Relaxed structures from a DFT study of CH3CH2CH2CH3 adsorbed on Al/Ni-terminated NiAl(110)

They can include metastable forms and reference structures, such as a clean host or a free molecule. Learned potentials proposed many of the starting structures, and made any amorphous part.

A slab (Al32C4H10Ni32), relaxed in rev-vdW-DF2 with the first 32 atoms held:
78
Lattice="9.9787 0 0 -3.3262 9.408 0 0 0 25" pbc="T T F"
Ni 0 0 6
Al 2.495 0 6
Ni 4.989 0 6
Al 7.484 0 6
Al -0.832 2.352 6
Ni 1.663 2.352 6
Al 4.158 2.352 6
Ni 6.652 2.352 6
Ni -1.663 4.704 6
Al 0.832 4.704 6
Ni 3.326 4.704 6
Al 5.821 4.704 6
Al -2.495 7.056 6
Ni 0 7.056 6
Al 2.495 7.056 6
Ni 4.989 7.056 6
Al 0.832 1.176 8.037
Ni 3.326 1.176 8.037
Al 5.821 1.176 8.037
Ni 8.316 1.176 8.037
Ni 0 3.528 8.037
Al 2.495 3.528 8.037
Ni 4.989 3.528 8.037
Al 7.484 3.528 8.037
Al -0.832 5.88 8.037
Ni 1.663 5.88 8.037
Al 4.158 5.88 8.037
Ni 6.653 5.88 8.037
Ni -1.663 8.232 8.037
Al 0.832 8.232 8.037
Ni 3.326 8.232 8.037
Al 5.821 8.232 8.037
Ni 0 0 10.027
Ni 4.989 0 10.027
Ni 1.663 2.353 10.028
Ni 6.652 2.352 10.029
Ni -1.663 4.704 10.028
Ni 3.326 4.704 10.031
Ni 0 7.056 10.029
Ni 4.989 7.055 10.028
Al 2.495 0 10.059
Al 7.484 0 10.059
Al -0.832 2.353 10.058
Al 4.158 2.353 10.059
Al 0.832 4.704 10.06
Al 5.821 4.704 10.06
Al -2.495 7.055 10.058
Al 2.494 7.056 10.059
Ni 3.326 1.177 11.982
Ni 8.315 1.179 11.981
Ni 0 3.527 11.982
Ni 4.989 3.528 11.984
Ni 1.663 5.88 11.984
Ni 6.653 5.881 11.982
Ni -1.662 8.23 11.981
Ni 3.326 8.232 11.982
Al 0.832 1.176 12.155
Al 5.819 1.175 12.16
Al 2.494 3.527 12.163
Al 7.484 3.53 12.16
Al -0.831 5.878 12.161
Al 4.158 5.881 12.163
Al 0.833 8.233 12.16
Al 5.82 8.232 12.156
H 0.701 1.071 14.971
H 8.116 1.192 14.957
H -1.418 8.251 14.981
H 5.995 8.369 14.97
H 2.838 0.088 15.843
C 8.108 0.532 15.841
H 3.848 9.358 15.81
C 0.675 0.406 15.859
C -1.421 8.913 15.864
C 6.012 9.038 15.855
H 0.696 1.085 16.73
H 8.079 1.175 16.735
H 5.98 8.364 16.729
H -1.403 8.272 16.76

A slab (Al32C4H10Ni32), relaxed in rev-vdW-DF2 with the first 32 atoms held:
78
Lattice="9.9787 0 0 -3.3262 9.408 0 0 0 25" pbc="T T F"
Ni 0 0 6
Al 2.495 0 6
Ni 4.989 0 6
Al 7.484 0 6
Al -0.832 2.352 6
Ni 1.663 2.352 6
Al 4.158 2.352 6
Ni 6.652 2.352 6
Ni -1.663 4.704 6
Al 0.832 4.704 6
Ni 3.326 4.704 6
Al 5.821 4.704 6
Al -2.495 7.056 6
Ni 0 7.056 6
Al 2.495 7.056 6
Ni 4.989 7.056 6
Al 0.832 1.176 8.037
Ni 3.326 1.176 8.037
Al 5.821 1.176 8.037
Ni 8.316 1.176 8.037
Ni 0 3.528 8.037
Al 2.495 3.528 8.037
Ni 4.989 3.528 8.037
Al 7.484 3.528 8.037
Al -0.832 5.88 8.037
Ni 1.663 5.88 8.037
Al 4.158 5.88 8.037
Ni 6.653 5.88 8.037
Ni -1.663 8.232 8.037
Al 0.832 8.232 8.037
Ni 3.326 8.232 8.037
Al 5.821 8.232 8.037
Ni 0 0.002 10.027
Ni 4.989 0.001 10.028
Ni 1.663 2.352 10.029
Ni 6.652 2.353 10.029
Ni -1.664 4.703 10.029
Ni 3.325 4.703 10.027
Ni 0 7.056 10.028
Ni 4.989 7.056 10.027
Al 2.495 0 10.06
Al 7.484 0.001 10.059
Al -0.832 2.353 10.059
Al 4.158 2.352 10.059
Al 0.831 4.704 10.059
Al 5.821 4.704 10.06
Al -2.495 7.056 10.06
Al 2.494 7.056 10.058
Ni 3.327 1.176 11.983
Ni 8.316 1.178 11.983
Ni -0.001 3.528 11.984
Ni 4.989 3.528 11.983
Ni 1.662 5.879 11.982
Ni 6.651 5.881 11.988
Ni -1.662 8.232 11.984
Ni 3.327 8.231 11.982
Al 0.832 1.177 12.16
Al 5.821 1.176 12.163
Al 2.494 3.528 12.163
Al 7.483 3.528 12.163
Al -0.83 5.878 12.157
Al 4.155 5.878 12.152
Al 0.834 8.232 12.161
Al 5.82 8.236 12.151
H 6.455 6.085 14.789
H -1.732 7.965 14.896
H 3.976 6.621 15.074
H 5.772 8.47 15.069
H 4.391 5.004 15.694
C 4.561 6.082 15.841
C 6.041 6.439 15.755
C -2.19 8.293 15.845
C 6.306 7.939 15.884
H -2.025 9.377 15.933
H 6.604 5.899 16.538
H -1.643 7.8 16.665
H 4.139 6.361 16.819
H 5.852 8.312 16.82

A slab (Al32C4H10Ni32), relaxed in rev-vdW-DF2 with the first 32 atoms held:
78
Lattice="9.9787 0 0 -3.3262 9.408 0 0 0 25" pbc="T T F"
Ni 0 0 6
Al 2.495 0 6
Ni 4.989 0 6
Al 7.484 0 6
Al -0.832 2.352 6
Ni 1.663 2.352 6
Al 4.158 2.352 6
Ni 6.652 2.352 6
Ni -1.663 4.704 6
Al 0.832 4.704 6
Ni 3.326 4.704 6
Al 5.821 4.704 6
Al -2.495 7.056 6
Ni 0 7.056 6
Al 2.495 7.056 6
Ni 4.989 7.056 6
Al 0.832 1.176 8.037
Ni 3.326 1.176 8.037
Al 5.821 1.176 8.037
Ni 8.316 1.176 8.037
Ni 0 3.528 8.037
Al 2.495 3.528 8.037
Ni 4.989 3.528 8.037
Al 7.484 3.528 8.037
Al -0.832 5.88 8.037
Ni 1.663 5.88 8.037
Al 4.158 5.88 8.037
Ni 6.653 5.88 8.037
Ni -1.663 8.232 8.037
Al 0.832 8.232 8.037
Ni 3.326 8.232 8.037
Al 5.821 8.232 8.037
Ni -0.001 0 10.029
Ni 4.99 0.001 10.028
Ni 1.662 2.351 10.028
Ni 6.652 2.352 10.03
Ni -1.664 4.704 10.028
Ni 3.327 4.705 10.028
Ni 0 7.056 10.027
Ni 4.99 7.056 10.029
Al 2.494 0.001 10.058
Al 7.484 0 10.06
Al -0.832 2.352 10.059
Al 4.158 2.353 10.059
Al 0.832 4.704 10.06
Al 5.821 4.704 10.06
Al -2.495 7.056 10.059
Al 2.495 7.056 10.059
Ni 3.326 1.176 11.983
Ni 8.316 1.176 11.984
Ni 0 3.526 11.983
Ni 4.99 3.528 11.984
Ni 1.667 5.879 11.983
Ni 6.653 5.88 11.983
Ni -1.663 8.232 11.981
Ni 3.326 8.232 11.983
Al 0.833 1.174 12.161
Al 5.821 1.176 12.163
Al 2.497 3.526 12.155
Al 7.484 3.528 12.161
Al -0.831 5.881 12.157
Al 4.16 5.88 12.161
Al 0.831 8.233 12.154
Al 5.821 8.232 12.164
H 1.769 5.494 14.905
H 0.12 3.576 14.951
H -0.652 6.059 14.975
H 1.067 7.952 15.066
H 1.635 3.137 15.771
C 0.762 3.807 15.819
C 1.176 5.276 15.816
C -0.012 6.234 15.863
C 0.405 7.701 15.913
H -0.462 8.378 15.87
H 0.194 3.555 16.728
H 1.846 5.481 16.669
H -0.649 5.994 16.733
H 0.966 7.922 16.834

A slab (Al32C4H10Ni32), relaxed in rev-vdW-DF2 with the first 32 atoms held:
78
Lattice="9.9787 0 0 -3.3262 9.408 0 0 0 25" pbc="T T F"
Ni 0 0 6
Al 2.495 0 6
Ni 4.989 0 6
Al 7.484 0 6
Al -0.832 2.352 6
Ni 1.663 2.352 6
Al 4.158 2.352 6
Ni 6.652 2.352 6
Ni -1.663 4.704 6
Al 0.832 4.704 6
Ni 3.326 4.704 6
Al 5.821 4.704 6
Al -2.495 7.056 6
Ni 0 7.056 6
Al 2.495 7.056 6
Ni 4.989 7.056 6
Al 0.832 1.176 8.037
Ni 3.326 1.176 8.037
Al 5.821 1.176 8.037
Ni 8.316 1.176 8.037
Ni 0 3.528 8.037
Al 2.495 3.528 8.037
Ni 4.989 3.528 8.037
Al 7.484 3.528 8.037
Al -0.832 5.88 8.037
Ni 1.663 5.88 8.037
Al 4.158 5.88 8.037
Ni 6.653 5.88 8.037
Ni -1.663 8.232 8.037
Al 0.832 8.232 8.037
Ni 3.326 8.232 8.037
Al 5.821 8.232 8.037
Ni 0.001 0.002 10.027
Ni 4.989 0.001 10.028
Ni 1.663 2.352 10.029
Ni 6.652 2.352 10.029
Ni 3.327 4.704 10.028
Ni 8.315 4.703 10.027
Ni 0.001 7.057 10.027
Ni 4.988 7.055 10.027
Al 2.495 0.001 10.06
Al 7.483 0.001 10.059
Al -0.832 2.352 10.058
Al 4.158 2.352 10.06
Al 0.832 4.704 10.059
Al 5.821 4.704 10.06
Al -2.495 7.056 10.06
Al 2.494 7.056 10.058
Ni 3.326 1.176 11.984
Ni 8.316 1.177 11.982
Ni -0.001 3.528 11.982
Ni 4.989 3.528 11.984
Ni 1.664 5.882 11.981
Ni 6.652 5.879 11.986
Ni -1.663 8.234 11.985
Ni 3.325 8.23 11.981
Al -0.83 5.88 12.148
Al 5.819 8.233 12.148
Al 0.831 1.178 12.162
Al 5.821 1.175 12.162
Al 2.494 3.529 12.162
Al 7.484 3.527 12.162
Al 4.156 5.879 12.16
Al 0.832 8.233 12.161
H 6.674 6.118 14.869
H -1.767 8.045 14.876
H -0.747 5.704 15.03
H 5.649 8.46 15.017
C 6.756 6.74 15.784
H 0.28 6.94 15.787
H 4.619 7.22 15.764
C -1.857 7.423 15.79
C 5.593 7.726 15.841
C -0.697 6.436 15.855
H 6.689 6.036 16.633
H -1.797 8.126 16.64
H -0.716 5.86 16.793
H 5.605 8.301 16.78

A slab (Al32C4H10Ni32), relaxed in rev-vdW-DF2 with the first 32 atoms held:
78
Lattice="9.9787 0 0 -3.3262 9.408 0 0 0 25" pbc="T T F"
Ni 0 0 6
Al 2.495 0 6
Ni 4.989 0 6
Al 7.484 0 6
Al -0.832 2.352 6
Ni 1.663 2.352 6
Al 4.158 2.352 6
Ni 6.652 2.352 6
Ni -1.663 4.704 6
Al 0.832 4.704 6
Ni 3.326 4.704 6
Al 5.821 4.704 6
Al -2.495 7.056 6
Ni 0 7.056 6
Al 2.495 7.056 6
Ni 4.989 7.056 6
Al 0.832 1.176 8.037
Ni 3.326 1.176 8.037
Al 5.821 1.176 8.037
Ni 8.316 1.176 8.037
Ni 0 3.528 8.037
Al 2.495 3.528 8.037
Ni 4.989 3.528 8.037
Al 7.484 3.528 8.037
Al -0.832 5.88 8.037
Ni 1.663 5.88 8.037
Al 4.158 5.88 8.037
Ni 6.653 5.88 8.037
Ni -1.663 8.232 8.037
Al 0.832 8.232 8.037
Ni 3.326 8.232 8.037
Al 5.821 8.232 8.037
Ni 4.99 0 10.028
Ni 1.663 2.35 10.027
Ni 6.653 2.352 10.029
Ni 3.329 4.706 10.026
Ni 8.315 4.703 10.028
Ni 0.001 7.056 10.029
Ni 4.99 7.056 10.029
Ni 6.652 9.406 10.027
Al 7.484 0 10.06
Al -0.832 2.351 10.059
Al 4.159 2.352 10.059
Al 0.832 4.704 10.06
Al 5.822 4.704 10.059
Al -2.495 7.055 10.059
Al 2.495 7.057 10.059
Al -0.831 9.407 10.059
Ni 3.325 1.177 11.982
Ni 8.315 1.175 11.983
Ni 0.002 3.524 11.984
Ni 4.991 3.529 11.982
Ni 1.664 5.883 11.982
Ni 6.653 5.879 11.984
Ni -1.663 8.23 11.982
Ni 3.325 8.232 11.984
Al 2.498 3.531 12.147
Al 0.83 1.172 12.153
Al 5.82 1.177 12.163
Al 7.485 3.528 12.164
Al -0.832 5.879 12.157
Al 4.159 5.881 12.161
Al 0.831 8.234 12.162
Al 5.821 8.232 12.163
H 0.495 3.309 14.888
H 2.324 1.429 15.04
H 2.916 3.9 14.99
H 1.123 5.763 14.98
H -0.454 5.46 15.747
C 0.921 3.759 15.807
C 0.626 5.255 15.824
C 2.725 1.954 15.924
C 2.416 3.447 15.87
H 3.809 1.764 15.951
H 0.408 3.263 16.651
H 2.858 3.953 16.747
H 2.276 1.489 16.815
H 0.991 5.723 16.752
